Relaxed structures from a DFT study of a Ga vacancy near the interface of Al2O3 on GaN(0001)

They can include metastable forms and reference structures, such as a clean host or a free molecule. Learned potentials proposed many of the starting structures, and made any amorphous part.

A periodic cell (Al52Ga74H4N75O79, charge +1), relaxed in r2SCAN:
284
Lattice="11.4785 0 0 -0.4415 11.47 0 -0.3313 -0.3754 23.6772" pbc="T T T"
N 8.727 2.474 0.12
N 2.511 4.021 0.099
N 10.944 4.807 0.143
N 7.853 5.515 0.055
N 0.784 10.107 0.053
N 0.324 1.709 0.209
N 4.733 6.281 0.19
N 6.951 8.572 0.171
N 3.887 9.38 0.21
N 6.519 0.186 0.253
N 1.67 7.085 0.283
N 10.038 7.852 0.307
N 9.143 10.907 0.294
Ga 5.139 1.501 0.688
Ga 2.147 2.21 0.72
Ga 7.339 3.757 0.681
Ga 10.459 3.03 0.778
Ga 4.3 4.482 0.765
Ga 1.214 5.264 0.821
Ga 9.563 6.027 0.818
Ga 6.544 6.766 0.785
Ga 3.468 7.59 0.845
Ga 5.65 9.841 0.845
Ga 2.528 10.643 0.766
Ga 10.953 11.356 0.804
Ga 8.283 0.749 0.854
Ga 0.329 8.385 0.859
Ga 8.674 9.101 0.899
N 5.15 1.458 2.689
N 2.091 2.221 2.703
N 10.477 3.004 2.733
N 7.371 3.756 2.688
N 4.286 4.509 2.734
N 2.504 10.639 2.747
N 8.258 0.717 2.786
N 1.212 5.298 2.771
N 9.597 6.052 2.777
N 6.513 6.809 2.75
N 3.416 7.586 2.793
N 0.338 8.371 2.806
N 8.708 9.114 2.834
N 5.616 9.871 2.79
N 10.925 11.406 2.752
Ga 5.617 3.231 3.345
Ga 6.478 0.206 3.375
Ga 3.402 0.945 3.375
Ga 0.322 1.726 3.364
Ga 8.699 2.512 3.37
Ga 2.528 4 3.375
Ga 10.923 4.781 3.395
Ga 7.825 5.523 3.373
Ga 4.747 6.29 3.372
Ga 1.649 7.08 3.429
Ga 10.05 7.835 3.422
Ga 6.934 8.59 3.417
Ga 3.836 9.382 3.408
Ga 0.752 10.158 3.439
Ga 9.152 10.917 3.401
N 6.472 0.198 5.326
N 0.299 1.738 5.328
N 8.703 2.501 5.327
N 5.612 3.226 5.313
N 2.512 4.005 5.341
N 7.842 5.544 5.333
N 4.746 6.3 5.33
N 3.371 0.917 5.362
N 10.923 4.792 5.35
N 1.63 7.099 5.401
N 10.077 7.857 5.396
N 6.941 8.613 5.367
N 3.809 9.384 5.384
N 0.69 10.192 5.418
N 9.133 10.923 5.356
Ga 4.294 4.507 5.937
Ga 8.229 0.721 5.958
Ga 5.14 1.448 5.968
Ga 2.063 2.217 5.973
Ga 10.461 3.017 5.97
Ga 7.374 3.764 5.959
Ga 1.201 5.292 6.002
Ga 9.604 6.066 5.985
Ga 6.519 6.815 5.963
Ga 3.426 7.569 5.976
Ga 8.724 9.127 5.971
Ga 5.601 9.891 5.975
Ga 2.449 10.616 6.046
Ga 11.288 0.011 6.08
Ga 0.348 8.416 6.058
N 8.233 0.706 7.909
N 5.083 1.396 7.92
N 2.016 2.148 7.932
N 10.469 3.008 7.926
N 7.377 3.767 7.913
N 4.291 4.484 7.881
N 9.653 6.11 7.939
N 6.564 6.838 7.907
N 3.468 7.527 7.916
N 8.81 9.165 7.918
N 5.601 9.887 7.924
N 1.21 5.291 7.973
N 0.543 8.544 8.125
N 2.309 10.418 8.103
Ga 0.221 1.599 8.518
Ga 8.7 2.482 8.533
Ga 5.597 3.203 8.518
Ga 2.54 3.955 8.538
Ga 4.803 6.264 8.502
Ga 6.997 8.649 8.522
Ga 9.251 10.99 8.48
Ga 6.474 0.202 8.587
Ga 3.313 0.872 8.613
Ga 10.904 4.778 8.597
Ga 7.865 5.559 8.565
Ga 1.75 7.052 8.632
Ga 10.112 7.894 8.621
Ga 3.869 9.286 8.585
N 0.919 9.926 8.681
N 0.9 9.93 10.272
N 5.631 3.224 10.443
N 4.81 6.291 10.418
N 7.019 8.663 10.448
N 9.26 10.874 10.425
N 6.489 0.247 10.537
N 3.4 0.889 10.539
N 0.337 1.588 10.523
N 8.743 2.442 10.468
N 2.61 3.938 10.488
N 7.837 5.522 10.522
N 10.105 7.75 10.545
N 3.911 9.323 10.5
N 10.892 4.726 10.565
N 1.747 6.979 10.591
Ga 7.396 3.707 11.044
Ga 1.244 5.171 11.021
Ga 8.314 0.655 11.149
Ga 2.102 2.174 11.142
Ga 10.483 2.897 11.119
Ga 4.383 4.534 11.077
Ga 6.534 6.858 11.074
Ga 3.532 7.548 11.126
Ga 8.802 9.113 11.071
Ga 5.67 9.91 11.101
Ga 2.592 10.557 11.145
Ga -0.455 11.214 11.123
Ga 5.128 1.512 11.201
Ga 0.381 8.181 11.227
Ga 9.555 6.007 11.286
H 8.429 0.511 12.673
O 1.154 4.969 12.845
O 6.59 7.382 12.829
O 7.316 3.315 12.859
O 4.812 4.791 12.904
O 3.896 7.494 12.917
O 9.087 8.938 12.892
O 5.335 9.996 12.9
O -0.135 10.566 12.884
O 4.671 2.004 12.975
O 1.826 2.374 12.969
O 2.571 10.768 13.015
O 10.418 2.974 13.053
O 9.042 6.113 13.127
O 0.247 7.786 13.125
Al 8.148 7.658 13.655
Al 5.623 3.33 13.757
Al 0.556 3.515 13.773
Al 5.306 8.382 13.825
Al 8.75 2.893 13.868
Al 4.055 6.048 13.94
Al 0.87 6.327 13.936
Al 10.593 9.138 14.028
Al 4.136 10.886 13.971
Al 1.147 11.082 14.209
Al 2.977 2.333 14.361
O 8.674 1.319 14.714
O -0.262 5.203 14.827
O 2.451 6.177 14.767
O 6.983 8.615 14.842
Al 9.364 5.724 14.912
O 5.58 0.471 14.977
O 4.146 3.614 14.972
O 4.257 9.414 14.989
O 0.433 0.736 15.052
O 3.124 0.665 15.11
O 5.105 6.854 15.075
O 9.672 7.618 15.077
O 9.468 10.236 15.141
O 6.672 2.972 15.219
O 8.987 4.008 15.162
O 0.711 9.588 15.171
Al 10.169 0.49 15.322
O 1.455 3.065 15.29
Al 7.061 1.165 15.575
O 7.547 5.939 15.643
Al 7.998 9.635 15.91
Al 6.525 7.319 16.133
Al 7.476 4.216 16.282
Al 4.548 0.831 16.483
Al 2.435 6.495 16.51
O 7.305 11.09 16.538
Al 0.691 1.96 16.567
Al -0.14 5.08 16.634
Al 4.344 3.96 16.705
Al 4.086 9.158 16.681
O 10.389 1.448 16.776
O 2.602 8.219 16.835
O 9.741 5.822 16.938
O 0.748 6.534 16.877
Al 0.98 9.082 16.854
Al 9.639 7.606 17.017
O 7.993 8.274 17.062
O 6.185 1.424 17.19
O 3.844 2.35 17.248
O 5.928 4.518 17.354
O 3.227 5.204 17.411
O 5.349 8.058 17.359
O 10.767 8.923 17.408
O 0.045 3.554 17.47
O 3.998 10.761 17.461
O 8.532 3.809 17.756
Al 9.613 2.452 17.978
Al 7.186 0.354 18.063
O 1.554 1.362 18.051
O 1.554 9.846 18.45
O 8.541 1.185 18.716
Al 9.066 5.353 18.684
Al 3.302 2.311 18.931
O 9.704 7.221 18.977
Al 5.075 7.683 19.073
Al 10.281 9.323 19.094
Al 1.546 -0.025 19.177
Al 5.891 4.638 19.179
O 2.142 3.664 19.342
O 5.927 10.807 19.252
O -0.62 11.036 19.291
Al 0.323 3.488 19.373
O 10.722 4.969 19.417
Al 2.933 5.316 19.377
O 4.65 6.014 19.416
O 3.749 8.825 19.423
O 8.691 10.124 19.37
Al 4.109 10.666 19.368
O 10.599 2.202 19.472
O 1.677 6.644 19.455
O 3.398 0.609 19.602
Al 1.942 8.453 19.646
Al 9.88 0.518 19.682
O 4.802 3.276 19.661
O 7.536 5.205 19.697
Al -0.198 6.675 19.812
Al 7.121 9.693 19.879
O 6.495 8.104 19.956
O 0.107 8.511 20.072
O 1.579 -0.275 21.133
O 0.533 3.645 21.313
O 3.044 5.137 21.308
O 3.977 10.631 21.339
O 9.325 0.648 21.413
O 6.724 2.099 21.352
Al 5.228 2.952 21.55
O 5.799 4.783 21.546
O 2.031 8.656 21.474
O 3.403 2.294 21.574
O 8.961 3.869 21.589
Al 7.596 5.143 21.646
O 10.769 6.324 21.553
Al 3.157 0.467 21.681
O 8.015 6.932 21.739
O 7.241 9.77 21.65
O 4.82 7.653 21.761
O 10.031 9.276 21.76
Al 0.471 9.604 21.769
Al 8.339 2.147 21.905
Al 2.229 3.649 21.881
Al 10.605 4.53 21.935
Al 6.623 8.082 21.903
Al 4.47 5.905 22
Al 3.652 9.014 22.026
Al 8.765 10.493 22.148
Al 9.625 7.538 22.153
H 6.217 -0.221 22.908
H -0.024 1.315 22.865
H 1.336 6.742 22.939
N 3.075 0.523 23.67
N 5.247 2.879 23.668

A periodic cell (Al52Ga74H4N75O79, charge +1), relaxed in r2SCAN:
284
Lattice="11.4785 0 0 -0.4415 11.47 0 -0.3313 -0.3754 23.6772" pbc="T T T"
N 8.761 2.465 0.13
N 2.534 4.015 0.098
N 7.879 5.507 0.055
N 0.811 10.097 0.056
N 6.562 0.184 0.248
N 0.353 1.692 0.223
N 10.969 4.793 0.151
N 4.757 6.275 0.186
N 6.982 8.562 0.165
N 3.919 9.373 0.197
N 1.693 7.075 0.28
N 10.064 7.839 0.311
N 9.177 10.896 0.302
Ga 5.178 1.495 0.678
Ga 2.175 2.203 0.723
Ga 7.372 3.748 0.684
Ga 10.493 3.015 0.795
Ga 4.325 4.476 0.762
Ga 1.239 5.256 0.826
Ga 9.591 6.015 0.826
Ga 6.57 6.757 0.78
Ga 3.492 7.585 0.835
Ga 5.686 9.837 0.828
Ga 2.562 10.638 0.751
Ga 10.987 11.339 0.824
Ga 8.325 0.739 0.869
Ga 0.356 8.374 0.86
Ga 8.704 9.091 0.905
N 5.213 1.457 2.676
N 2.127 2.212 2.706
N 7.423 3.742 2.691
N 4.319 4.503 2.729
N 6.545 6.796 2.745
N 2.569 10.641 2.721
N 8.326 0.698 2.803
N 10.529 2.978 2.755
N 1.242 5.286 2.776
N 9.636 6.035 2.787
N 3.445 7.581 2.781
N 0.375 8.361 2.808
N 8.75 9.101 2.838
N 5.672 9.868 2.77
N 10.987 11.373 2.779
Ga 5.662 3.235 3.335
Ga 6.538 0.198 3.368
Ga 3.462 0.95 3.351
Ga 0.372 1.694 3.394
Ga 8.748 2.496 3.388
Ga 2.561 3.993 3.376
Ga 10.958 4.758 3.413
Ga 7.859 5.513 3.375
Ga 4.775 6.288 3.364
Ga 1.679 7.069 3.428
Ga 10.088 7.821 3.43
Ga 6.975 8.577 3.409
Ga 3.893 9.378 3.376
Ga 0.849 10.133 3.443
Ga 9.215 10.89 3.433
N 6.561 0.197 5.319
N 3.467 0.962 5.318
N 8.763 2.479 5.349
N 5.667 3.258 5.298
N 2.539 4.003 5.342
N 7.869 5.538 5.333
N 4.759 6.309 5.323
N 3.904 9.377 5.332
N 0.363 1.657 5.378
N 10.955 4.747 5.374
N 1.65 7.085 5.4
N 10.111 7.835 5.406
N 6.987 8.592 5.353
N 0.896 10.139 5.422
N 9.244 10.877 5.404
Ga 5.237 1.479 5.934
Ga 4.323 4.516 5.928
Ga 3.44 7.594 5.949
Ga 8.328 0.688 5.974
Ga 2.123 2.209 5.972
Ga 10.531 2.952 6.005
Ga 7.43 3.754 5.964
Ga 1.227 5.288 6.011
Ga 9.631 6.035 5.988
Ga 6.534 6.804 5.957
Ga 8.748 9.09 6.001
Ga 5.674 9.887 5.951
Ga 0.373 8.406 6.063
Ga 2.66 10.674 6.087
Ga -0.459 11.332 6.064
N 8.339 0.659 7.927
N 5.217 1.483 7.876
N 2.107 2.157 7.931
N 7.429 3.745 7.917
N 4.292 4.538 7.872
N 9.617 6.032 7.942
N 6.507 6.814 7.902
N 3.38 7.666 7.896
N 8.696 9.068 7.946
N 5.628 9.914 7.894
N 10.561 2.885 7.971
N 1.196 5.334 7.985
N 0.273 8.599 8.134
N -0.41 11.087 8.13
Ga 3.794 9.51 8.437
Ga 6.531 0.222 8.549
Ga 3.47 0.865 8.483
Ga 5.628 3.265 8.507
Ga 2.555 3.989 8.537
Ga 4.723 6.341 8.487
Ga 6.91 8.613 8.531
Ga 8.748 2.445 8.562
Ga 10.901 4.732 8.599
Ga 7.826 5.54 8.57
Ga 1.656 7.16 8.62
Ga 9.986 7.812 8.642
Ga 9.157 10.812 8.628
Ga 0.397 1.573 8.665
N 0.606 9.994 8.696
N 0.609 9.993 10.275
N 3.347 0.908 10.444
N 5.581 3.258 10.432
N 4.714 6.336 10.405
N 3.759 9.407 10.386
N 6.429 0.266 10.491
N 8.704 2.447 10.494
N 2.558 3.975 10.485
N 7.757 5.533 10.528
N 6.895 8.672 10.457
N 0.301 1.607 10.624
N 10.837 4.736 10.566
N 1.64 7.049 10.573
N 9.964 7.736 10.57
N 9.108 10.871 10.553
Ga 7.348 3.714 11.048
Ga 1.188 5.216 11.004
Ga 5.54 9.947 11.042
Ga 5.079 1.521 11.146
Ga 4.331 4.567 11.068
Ga 6.446 6.869 11.079
Ga 3.438 7.622 11.068
Ga 8.668 9.098 11.135
Ga 2.428 10.612 11.068
Ga 8.202 0.677 11.204
Ga 2.086 2.202 11.155
Ga 10.441 2.919 11.153
Ga 0.231 8.207 11.223
Ga 10.866 11.255 11.226
Ga 9.474 5.994 11.3
H 8.216 0.604 12.733
O 1.098 5.006 12.829
O 6.524 7.389 12.838
O 5.235 10.034 12.848
O 4.679 1.957 12.931
O 7.278 3.348 12.864
O 4.746 4.794 12.904
O 3.84 7.545 12.864
O 9.009 8.928 12.938
O 1.815 2.425 12.981
O -0.242 10.587 12.953
O 2.469 10.805 12.957
O 10.379 2.994 13.079
O 8.988 6.107 13.147
O 0.176 7.81 13.123
Al 5.579 3.309 13.742
Al 8.076 7.636 13.681
Al 0.518 3.555 13.78
Al 5.242 8.438 13.8
Al 8.701 2.908 13.886
Al 4.01 6.102 13.891
Al 0.824 6.357 13.927
Al 4.053 10.962 13.936
Al 10.525 9.135 14.06
Al 1.087 11.072 14.213
Al 2.9 2.34 14.406
O 8.658 1.331 14.735
O 2.415 6.199 14.741
O -0.286 5.213 14.83
O 6.927 8.638 14.847
Al 9.338 5.734 14.924
O 5.556 0.48 14.978
O 4.124 3.561 14.97
O 4.19 9.464 14.956
O 3.106 0.65 15.08
O 0.413 0.74 15.089
O 5.04 6.894 15.055
O 9.644 7.62 15.096
O 6.655 2.975 15.208
O 8.96 4.022 15.178
O 0.679 9.579 15.18
O 9.432 10.241 15.176
Al 10.143 0.494 15.346
O 1.41 3.076 15.304
Al 7.037 1.171 15.577
O 7.504 5.956 15.629
Al 7.954 9.641 15.923
Al 6.473 7.331 16.119
Al 7.45 4.224 16.278
Al 4.538 0.833 16.485
Al 2.423 6.5 16.491
O 7.272 11.1 16.549
Al 0.654 1.966 16.591
Al -0.159 5.089 16.64
Al 4.058 9.174 16.65
Al 4.326 3.951 16.696
O 10.358 1.451 16.801
O 2.586 8.223 16.826
O 9.717 5.829 16.941
O 0.737 6.539 16.874
Al 0.959 9.073 16.859
Al 9.606 7.616 17.031
O 7.956 8.275 17.065
O 6.167 1.44 17.196
O 3.819 2.344 17.25
O 5.908 4.518 17.345
O 5.317 8.073 17.345
O 3.215 5.206 17.39
O 10.748 8.921 17.42
O 0.029 3.562 17.476
O 3.985 10.764 17.459
O 8.508 3.817 17.76
Al 9.58 2.458 17.998
Al 7.164 0.369 18.073
O 1.529 1.366 18.064
O 1.545 9.844 18.452
O 8.519 1.189 18.739
Al 9.058 5.356 18.689
Al 3.31 2.315 18.946
O 9.691 7.219 18.986
Al 5.07 7.689 19.063
Al 10.279 9.325 19.108
Al 1.542 -0.025 19.183
Al 5.89 4.638 19.174
O 2.145 3.668 19.339
O 5.917 10.808 19.254
O -0.622 11.036 19.309
Al 0.32 3.485 19.372
O 10.719 4.97 19.414
Al 2.93 5.321 19.37
O 4.649 6.015 19.401
O 3.744 8.824 19.43
O 8.689 10.128 19.367
Al 4.101 10.662 19.364
O 10.583 2.208 19.48
O 1.674 6.643 19.451
O 3.394 0.609 19.599
Al 1.938 8.45 19.645
Al 9.874 0.517 19.686
O 4.815 3.269 19.66
O 7.531 5.203 19.699
Al -0.201 6.671 19.812
O 6.495 8.107 19.944
Al 7.119 9.698 19.878
O 0.107 8.505 20.073
O 1.588 -0.278 21.14
O 0.544 3.64 21.311
O 3.053 5.138 21.304
O 3.983 10.63 21.332
O 9.336 0.641 21.421
O 6.744 2.097 21.359
O 5.809 4.779 21.546
O 2.038 8.65 21.474
O 3.417 2.294 21.567
Al 5.247 2.949 21.554
O 8.975 3.865 21.592
Al 7.608 5.136 21.647
O 10.782 6.315 21.556
O 7.254 9.765 21.649
Al 3.169 0.466 21.681
O 8.03 6.925 21.733
O 4.836 7.646 21.755
O 10.042 9.267 21.763
Al 0.482 9.6 21.775
Al 8.359 2.142 21.914
Al 2.242 3.649 21.878
Al 10.619 4.522 21.943
Al 6.64 8.075 21.896
Al 4.481 5.901 21.997
Al 3.666 9.008 22.012
Al 9.639 7.529 22.157
Al 8.78 10.485 22.155
H 6.273 -0.218 22.904
H -0.002 1.291 22.878
H 1.354 6.729 22.936
N 3.106 0.523 23.666
N 5.276 2.877 23.667

A periodic cell (Al52Ga74H4N75O79, charge +1), relaxed in r2SCAN:
284
Lattice="11.4785 0 0 -0.4415 11.47 0 -0.3313 -0.3754 23.6772" pbc="T T T"
N 7.869 5.504 0.045
N 0.796 10.098 0.031
N 8.746 2.463 0.118
N 2.532 4.012 0.074
N 10.96 4.791 0.13
N 6.54 0.18 0.228
N 0.337 1.697 0.188
N 4.751 6.272 0.169
N 1.686 7.071 0.247
N 6.964 8.559 0.152
N 3.908 9.373 0.189
N 10.05 7.84 0.29
N 9.156 10.896 0.282
Ga 5.162 1.491 0.67
Ga 2.158 2.203 0.695
Ga 7.361 3.746 0.679
Ga 2.545 10.637 0.738
Ga 8.299 0.737 0.85
Ga 10.478 3.017 0.775
Ga 4.313 4.479 0.753
Ga 1.23 5.253 0.799
Ga 9.581 6.013 0.805
Ga 6.557 6.757 0.775
Ga 3.482 7.581 0.816
Ga 0.345 8.368 0.829
Ga 5.671 9.837 0.825
Ga 10.967 11.346 0.792
Ga 8.685 9.09 0.882
N 5.179 1.457 2.659
N 2.104 2.221 2.664
N 10.494 2.989 2.725
N 7.387 3.743 2.677
N 4.3 4.505 2.714
N 1.222 5.282 2.74
N 6.521 6.8 2.735
N 2.531 10.637 2.702
N 10.945 11.39 2.735
N 8.277 0.704 2.778
N 9.605 6.029 2.754
N 3.429 7.576 2.751
N 0.347 8.347 2.763
N 8.711 9.103 2.804
N 5.639 9.868 2.761
Ga 3.422 0.954 3.328
Ga 5.63 3.229 3.331
Ga 6.494 0.197 3.366
Ga 0.348 1.712 3.351
Ga 8.716 2.498 3.365
Ga 2.539 3.995 3.356
Ga 10.936 4.769 3.384
Ga 7.832 5.514 3.361
Ga 4.752 6.289 3.359
Ga 1.664 7.063 3.391
Ga 10.051 7.82 3.383
Ga 6.943 8.583 3.405
Ga 3.858 9.37 3.364
Ga 0.786 10.128 3.395
Ga 9.169 10.896 3.391
N 6.489 0.193 5.319
N 3.405 0.961 5.282
N 0.334 1.717 5.308
N 8.718 2.485 5.323
N 5.623 3.239 5.295
N 2.522 4.013 5.318
N 10.928 4.775 5.339
N 7.831 5.533 5.316
N 4.737 6.311 5.316
N 1.647 7.068 5.337
N 10.043 7.827 5.329
N 3.843 9.369 5.314
N 0.762 10.128 5.34
N 9.159 10.893 5.338
N 6.936 8.604 5.352
Ga 8.261 0.694 5.947
Ga 5.158 1.462 5.946
Ga 7.385 3.753 5.946
Ga 4.298 4.52 5.922
Ga 6.508 6.809 5.949
Ga 11.373 -0.068 5.997
Ga 2.094 2.226 5.951
Ga 10.487 2.987 5.955
Ga 1.207 5.294 5.988
Ga 9.594 6.049 5.963
Ga 3.407 7.588 5.957
Ga 0.323 8.352 6.009
Ga 8.72 9.1 5.956
Ga 5.599 9.883 5.968
Ga 2.52 10.652 5.972
N 11.253 0.046 7.897
N 8.23 0.687 7.906
N 5.146 1.479 7.9
N 2.089 2.241 7.921
N 10.477 3.005 7.918
N 7.384 3.751 7.901
N 4.296 4.537 7.871
N 9.567 6.034 7.919
N 6.509 6.823 7.9
N 3.396 7.592 7.918
N 0.276 8.191 7.9
N 8.719 9.088 7.914
N 5.59 9.888 7.929
N 2.655 10.704 7.857
N 1.198 5.288 7.969
Ga 0.336 1.724 8.546
Ga 8.708 2.464 8.52
Ga 5.604 3.253 8.504
Ga 2.56 4.013 8.534
Ga 4.737 6.323 8.491
Ga 6.944 8.618 8.516
Ga 9.143 10.873 8.515
Ga 6.451 0.214 8.559
Ga 3.374 0.934 8.589
Ga 10.886 4.792 8.568
Ga 7.811 5.538 8.551
Ga 1.646 7.115 8.601
Ga 10.051 7.817 8.591
Ga 3.783 9.378 8.565
N 5.591 3.257 10.437
N 4.747 6.343 10.419
N 6.421 0.264 10.521
N 0.321 1.712 10.548
N 8.706 2.456 10.464
N 2.581 4.002 10.497
N 7.785 5.531 10.519
N 6.965 8.674 10.453
N 3.775 9.396 10.524
N 9.139 10.88 10.479
N 3.337 0.915 10.56
N 10.853 4.768 10.55
N 1.657 7.069 10.604
N 10.041 7.757 10.556
Ga 11.305 -0.062 10.97
Ga 7.355 3.72 11.043
Ga 1.201 5.228 11.012
Ga 10.427 2.969 11.122
Ga 4.355 4.577 11.074
Ga 6.487 6.87 11.06
Ga 3.461 7.595 11.129
Ga 8.752 9.107 11.114
Ga 5.601 9.921 11.052
Ga 8.215 0.69 11.164
Ga 5.082 1.546 11.197
Ga 2.098 2.245 11.177
Ga 9.5 6.011 11.276
Ga 2.554 10.645 11.349
Ga 0.262 8.146 11.389
N 0.646 10.077 11.518
H 8.309 0.578 12.69
O 1.099 4.983 12.842
O 6.619 7.348 12.827
O 7.294 3.341 12.865
O 4.786 4.792 12.908
O 3.901 7.5 12.92
O 9.144 8.933 12.937
O 5.422 9.939 12.884
O 0.065 10.565 12.868
O 4.679 2.016 12.976
O 1.825 2.415 13.004
O 10.376 2.98 13.054
O 9.058 6.109 13.154
O 2.699 10.849 13.211
O 0.22 7.76 13.271
Al 8.167 7.643 13.656
Al 5.603 3.337 13.76
Al 0.508 3.521 13.777
Al 5.356 8.317 13.82
Al 8.713 2.887 13.875
Al 4.047 6.044 13.94
Al 0.859 6.284 13.998
Al 4.308 10.799 13.973
Al 10.599 9.032 14.194
Al 2.921 2.389 14.435
Al 1.272 11.14 14.383
O 8.633 1.303 14.717
O 2.458 6.152 14.78
O 7.019 8.576 14.848
O -0.282 5.165 14.854
Al 9.358 5.698 14.943
O 5.511 0.497 15.006
O 0.378 0.736 14.969
O 4.131 3.627 15.008
O 4.362 9.371 15.014
O 5.129 6.818 15.067
O 9.692 7.601 15.136
O 6.651 2.97 15.229
O 8.973 3.982 15.182
O 0.723 9.62 15.241
O 9.477 10.222 15.175
Al 10.135 0.49 15.315
O 2.992 0.792 15.306
O 1.395 3.097 15.309
Al 7.019 1.168 15.589
O 7.562 5.921 15.67
Al 7.996 9.615 15.934
Al 6.534 7.293 16.148
Al 7.472 4.198 16.304
Al 4.482 0.853 16.53
Al 2.445 6.49 16.52
O 7.266 11.069 16.523
Al 0.68 1.946 16.567
Al 4.349 3.966 16.742
Al -0.13 5.056 16.657
Al 4.11 9.142 16.7
O 10.377 1.45 16.754
O 2.615 8.215 16.827
O 0.752 6.527 16.855
Al 0.991 9.064 16.908
O 9.75 5.798 16.965
Al 9.636 7.581 17.075
O 7.992 8.259 17.087
O 6.165 1.417 17.206
O 3.848 2.382 17.336
O 5.937 4.522 17.379
O 3.231 5.213 17.433
O 5.355 8.023 17.367
O 10.772 8.899 17.439
O 0.046 3.534 17.494
O 3.99 10.748 17.462
O 8.531 3.788 17.773
O 1.494 1.296 18.012
Al 9.617 2.435 17.983
Al 7.176 0.341 18.061
O 1.568 9.828 18.476
O 8.546 1.157 18.699
Al 9.082 5.321 18.703
O 9.71 7.201 18.998
Al 3.416 2.343 19.051
Al 5.087 7.665 19.086
Al 10.284 9.306 19.13
Al 1.544 -0.029 19.173
Al 5.924 4.644 19.209
O 5.924 10.788 19.244
O -0.617 11.008 19.324
Al 0.341 3.454 19.377
O 2.171 3.644 19.359
O 10.744 4.95 19.424
Al 2.937 5.315 19.383
O 4.663 5.998 19.431
O 1.682 6.635 19.447
O 3.759 8.806 19.414
O 8.689 10.11 19.351
Al 4.107 10.65 19.367
O 10.597 2.181 19.476
O 3.407 0.604 19.588
Al 9.881 0.498 19.68
O 4.876 3.269 19.703
O 7.562 5.2 19.71
Al 1.954 8.438 19.662
Al -0.185 6.656 19.824
O 6.516 8.086 19.947
Al 7.125 9.681 19.872
O 0.121 8.488 20.083
O 1.596 -0.283 21.125
O 0.546 3.621 21.305
O 3.055 5.135 21.3
O 3.987 10.621 21.319
O 9.332 0.633 21.406
O 6.748 2.075 21.359
O 3.42 2.287 21.528
O 5.825 4.782 21.546
O 2.048 8.648 21.474
Al 5.272 2.947 21.589
O 8.977 3.855 21.582
O 10.783 6.307 21.554
O 7.246 9.762 21.64
Al 3.17 0.456 21.674
Al 7.62 5.136 21.665
O 8.031 6.923 21.731
O 4.834 7.646 21.739
O 10.031 9.265 21.734
Al 0.483 9.599 21.763
Al 8.362 2.133 21.909
Al 2.244 3.641 21.864
Al 10.62 4.511 21.929
Al 6.639 8.07 21.896
Al 4.487 5.899 21.986
Al 3.672 9.006 22.016
Al 9.638 7.527 22.143
Al 8.77 10.481 22.142
H -0.02 1.303 22.844
H 6.247 -0.223 22.884
H 1.353 6.723 22.904
N 3.095 0.521 23.645
N 5.264 2.875 23.652
